Relaxed surfaces of PdGaTi6N2 (Amm2)

Miller indices refer to the conventional cell with roughly a = 8.1 Å, b = 3.2 Å, c = 10.5 Å. A slab's termination, or an adsorbate's site, needn't be the most stable one. Unless it was free, the lattice is the bulk crystal's, which may come from another functional.

A (013) slab (4 Ga, 8 N, 4 Pd and 24 Ti atoms), relaxed in r2SCAN with the first 20 atoms held:
40
Lattice="7.0641 0 0 0 8.2864 0 0 0 22.7867" pbc="T T F"
Pd 2.069 0 6.191
Ti 4.737 0 6.449
Ti 0.025 1.69 6.565
N 5.114 2.092 6.57
N 5.114 6.194 6.57
Ti 0.025 6.597 6.565
Ti 3.15 2.454 6.996
Ga 1.048 4.143 6.954
Ti 5.433 4.143 7.033
Ti 3.15 5.833 6.996
Pd 0.077 0 8.425
Ti 2.75 0 8.696
Ti 5.126 1.697 8.714
Ti 5.126 6.59 8.714
N 3.094 2.074 8.989
N 3.094 6.213 8.989
Ti 1.101 2.443 9.298
Ti 3.437 4.143 9.282
Ti 1.101 5.844 9.298
Ga 6.091 4.143 9.537
Pd 5.143 0 10.775
Ti 0.773 0 11.023
Ti 3.148 1.708 11.032
Ti 3.148 6.579 11.032
N 1.118 2.062 11.303
N 1.118 6.224 11.303
Ti 6.17 2.442 11.584
Ti 1.41 4.143 11.611
Ti 6.17 5.844 11.584
Ga 4.085 4.143 11.888
Pd 3.204 0 13.123
Ti 5.9 0 13.236
Ti 1.141 1.681 13.315
Ti 1.141 6.605 13.315
N 6.199 2.051 13.686
N 6.199 6.236 13.686
Ti 4.234 2.363 13.815
Ti 6.58 4.143 13.816
Ti 4.234 5.924 13.815
Ga 2.211 4.143 14.215

A (013) slab (4 Ga, 8 N, 4 Pd and 24 Ti atoms), relaxed in r2SCAN with the first 20 atoms held:
40
Lattice="7.0641 0 0 0 8.2864 0 0 0 22.7867" pbc="T T F"
Ga 2.215 4.143 6.063
Ti 6.594 4.143 6.443
Ti 4.241 2.378 6.462
Ti 4.241 5.909 6.462
N 6.204 2.052 6.579
N 6.204 6.234 6.579
Ti 5.9 0 7.044
Ti 1.152 1.677 6.961
Ti 1.152 6.609 6.961
Pd 3.209 0 7.158
Ga 4.108 4.143 8.425
Ti 6.183 2.443 8.664
Ti 1.455 4.143 8.679
Ti 6.183 5.844 8.664
N 1.112 2.074 8.972
N 1.112 6.213 8.972
Ti 3.144 1.697 9.248
Ti 3.144 6.59 9.248
Ti 0.768 0 9.265
Pd 5.159 0 9.537
Ga 6.107 4.143 10.688
Ti 1.101 2.488 11.009
Ti 3.495 4.143 10.991
Ti 1.101 5.798 11.009
N 3.103 2.077 11.281
N 3.103 6.209 11.281
Ti 5.151 1.714 11.503
Ti 5.151 6.572 11.503
Ti 2.78 0 11.615
Pd 0.077 0 11.874
Ti 5.485 4.143 13.196
Ti 3.188 2.465 13.269
Ti 3.188 5.822 13.269
Ga 1.088 4.143 13.375
Ti 0.053 1.698 13.702
N 5.146 2.096 13.67
N 5.146 6.19 13.67
Ti 0.053 6.589 13.702
Ti 4.771 0 13.791
Pd 2.109 0 14.103

A (013) slab with H added as an adsorbate (4 Ga, 1 H, 8 N, 4 Pd and 24 Ti atoms), relaxed in r2SCAN with the first 20 atoms held:
41
Lattice="7.0641 0 0 0 8.2864 0 0 0 22.7867" pbc="T T F"
Ga 2.215 4.143 6.063
Ti 6.594 4.143 6.443
Ti 4.241 2.378 6.462
Ti 4.241 5.909 6.462
N 6.204 2.052 6.579
N 6.204 6.234 6.579
Ti 5.9 0 7.044
Ti 1.152 1.677 6.961
Ti 1.152 6.609 6.961
Pd 3.209 0 7.158
Ga 4.108 4.143 8.425
Ti 6.183 2.443 8.664
Ti 1.455 4.143 8.679
Ti 6.183 5.844 8.664
N 1.112 2.074 8.972
N 1.112 6.213 8.972
Ti 3.144 1.697 9.248
Ti 3.144 6.59 9.248
Ti 0.768 0 9.265
Pd 5.159 0 9.537
Ga 6.108 4.143 10.721
Ti 1.109 2.486 11.006
Ti 3.493 4.143 10.97
Ti 1.109 5.801 11.006
N 3.101 2.085 11.294
N 3.101 6.201 11.294
Ti 5.133 1.709 11.51
Ti 5.133 6.578 11.51
Ti 2.765 0 11.604
Pd 0.062 0 11.851
Ti 3.191 2.527 13.283
Ga 1.035 4.143 13.331
Ti 5.445 4.143 13.262
Ti 3.191 5.759 13.283
Ti 0.059 1.693 13.68
N 5.166 2.048 13.655
N 5.166 6.238 13.655
Ti 0.059 6.593 13.68
Ti 4.736 0 13.797
Pd 2.103 0 14.069
H 3.745 4.143 14.173

A (013) slab with H added as an adsorbate (4 Ga, 1 H, 8 N, 4 Pd and 24 Ti atoms), relaxed in r2SCAN with the first 20 atoms held:
41
Lattice="7.0641 0 0 0 8.2864 0 0 0 22.7867" pbc="T T F"
Ga 2.215 4.143 6.063
Ti 6.594 4.143 6.443
Ti 4.241 2.378 6.462
Ti 4.241 5.909 6.462
N 6.204 2.052 6.579
N 6.204 6.234 6.579
Ti 5.9 0 7.044
Ti 1.152 1.677 6.961
Ti 1.152 6.609 6.961
Pd 3.209 0 7.158
Ga 4.108 4.143 8.425
Ti 6.183 2.443 8.664
Ti 1.455 4.143 8.679
Ti 6.183 5.844 8.664
N 1.112 2.074 8.972
N 1.112 6.213 8.972
Ti 3.144 1.697 9.248
Ti 3.144 6.59 9.248
Ti 0.768 0 9.265
Pd 5.159 0 9.537
Ga 6.105 4.143 10.687
Ti 1.098 2.491 11.009
Ti 3.492 4.143 10.983
Ti 1.098 5.796 11.009
N 3.098 2.079 11.286
N 3.098 6.208 11.286
Ti 5.144 1.716 11.512
Ti 5.144 6.57 11.512
Ti 2.765 0 11.597
Pd 0.059 0 11.845
Ti 5.499 4.143 13.196
Ti 3.175 2.479 13.271
Ti 3.175 5.808 13.271
Ga 1.076 4.143 13.413
Ti 0.024 1.676 13.723
N 5.12 2.117 13.663
N 5.12 6.169 13.663
Ti 0.024 6.61 13.723
Ti 4.765 0 13.825
Pd 2.149 0 14.091
H 6.517 0 14.712

A (013) slab with H added as an adsorbate (4 Ga, 1 H, 8 N, 4 Pd and 24 Ti atoms), relaxed in r2SCAN with the first 20 atoms held:
41
Lattice="7.0641 0 0 0 8.2864 0 0 0 22.7867" pbc="T T F"
Pd 2.069 0 6.191
Ti 4.737 0 6.449
Ti 0.025 1.69 6.565
N 5.114 2.092 6.57
N 5.114 6.194 6.57
Ti 0.025 6.597 6.565
Ti 3.15 2.454 6.996
Ga 1.048 4.143 6.954
Ti 5.433 4.143 7.033
Ti 3.15 5.833 6.996
Pd 0.077 0 8.425
Ti 2.75 0 8.696
Ti 5.126 1.697 8.714
Ti 5.126 6.59 8.714
N 3.094 2.074 8.989
N 3.094 6.213 8.989
Ti 1.101 2.443 9.298
Ti 3.437 4.143 9.282
Ti 1.101 5.844 9.298
Ga 6.091 4.143 9.537
Pd 5.157 0 10.747
Ti 0.77 0 11.023
Ti 3.151 1.701 11.052
Ti 3.151 6.585 11.052
N 1.111 2.057 11.306
N 1.111 6.229 11.306
Ti 6.159 2.443 11.578
Ti 1.394 4.143 11.567
Ti 6.159 5.843 11.578
Ga 4.076 4.143 11.842
Pd 3.183 0 13.164
Ti 5.828 0 13.226
Ti 1.149 1.693 13.306
Ti 1.149 6.593 13.306
N 6.206 2.052 13.654
N 6.207 6.234 13.655
Ti 6.593 4.143 13.837
Ti 4.266 2.477 13.872
Ti 4.267 5.81 13.872
Ga 2.148 4.144 14.17
H 4.937 4.144 14.784

A (013) slab with OH added as an adsorbate (4 Ga, 1 H, 8 N, 1 O, 4 Pd and 24 Ti atoms), relaxed in r2SCAN with the first 20 atoms held:
42
Lattice="7.0641 0 0 0 8.2864 0 0 0 22.7867" pbc="T T F"
Ga 2.215 4.143 6.063
Ti 6.594 4.143 6.443
Ti 4.241 2.378 6.462
Ti 4.241 5.909 6.462
N 6.204 2.052 6.579
N 6.204 6.234 6.579
Ti 5.9 0 7.044
Ti 1.152 1.677 6.961
Ti 1.152 6.609 6.961
Pd 3.209 0 7.158
Ga 4.108 4.143 8.425
Ti 6.183 2.443 8.664
Ti 1.455 4.143 8.679
Ti 6.183 5.844 8.664
N 1.112 2.074 8.972
N 1.112 6.213 8.972
Ti 3.144 1.697 9.248
Ti 3.144 6.59 9.248
Ti 0.768 0 9.265
Pd 5.159 0 9.537
Ga 6.113 4.143 10.677
Ti 1.1 2.485 11.011
Ti 3.496 4.143 10.986
Ti 1.1 5.802 11.011
N 3.102 2.075 11.285
N 3.102 6.211 11.285
Ti 5.154 1.708 11.506
Ti 5.154 6.578 11.506
Ti 2.778 0 11.596
Pd 0.096 0 11.9
Ti 5.494 4.143 13.163
Ti 3.175 2.467 13.27
Ti 3.175 5.819 13.27
Ga 1.083 4.143 13.429
N 5.121 2.143 13.655
N 5.121 6.143 13.655
Ti 4.8 0 13.834
Ti 0.009 1.726 13.773
Ti 0.009 6.561 13.773
Pd 2.24 0 14.122
O 6.634 0 14.977
H 6.549 0.002 15.939

A (013) slab with OH added as an adsorbate (4 Ga, 1 H, 8 N, 1 O, 4 Pd and 24 Ti atoms), relaxed in r2SCAN with the first 20 atoms held:
42
Lattice="7.0641 0 0 0 8.2864 0 0 0 22.7867" pbc="T T F"
Pd 2.069 0 6.191
Ti 4.737 0 6.449
Ti 0.025 1.69 6.565
N 5.114 2.092 6.57
N 5.114 6.194 6.57
Ti 0.025 6.597 6.565
Ti 3.15 2.454 6.996
Ga 1.048 4.143 6.954
Ti 5.433 4.143 7.033
Ti 3.15 5.833 6.996
Pd 0.077 0 8.425
Ti 2.75 0 8.696
Ti 5.126 1.697 8.714
Ti 5.126 6.59 8.714
N 3.094 2.074 8.989
N 3.094 6.213 8.989
Ti 1.101 2.443 9.298
Ti 3.437 4.143 9.282
Ti 1.101 5.844 9.298
Ga 6.091 4.143 9.537
Pd 5.183 0 10.784
Ti 0.795 0 11.037
Ti 3.148 1.716 11.024
Ti 3.148 6.571 11.024
N 1.127 2.064 11.328
N 1.127 6.222 11.328
Ti 6.186 2.422 11.578
Ti 1.431 4.143 11.615
Ti 6.186 5.865 11.578
Ga 4.105 4.143 11.85
Pd 3.327 0 13.045
Ti 5.955 0 13.342
Ti 1.141 1.643 13.368
Ti 1.141 6.644 13.368
N 6.155 2.132 13.661
N 6.155 6.155 13.66
Ti 4.212 2.378 13.785
Ti 6.58 4.144 13.801
Ti 4.212 5.909 13.785
Ga 2.185 4.143 14.22
O 0.579 0 14.575
H 0.527 0.001 15.536
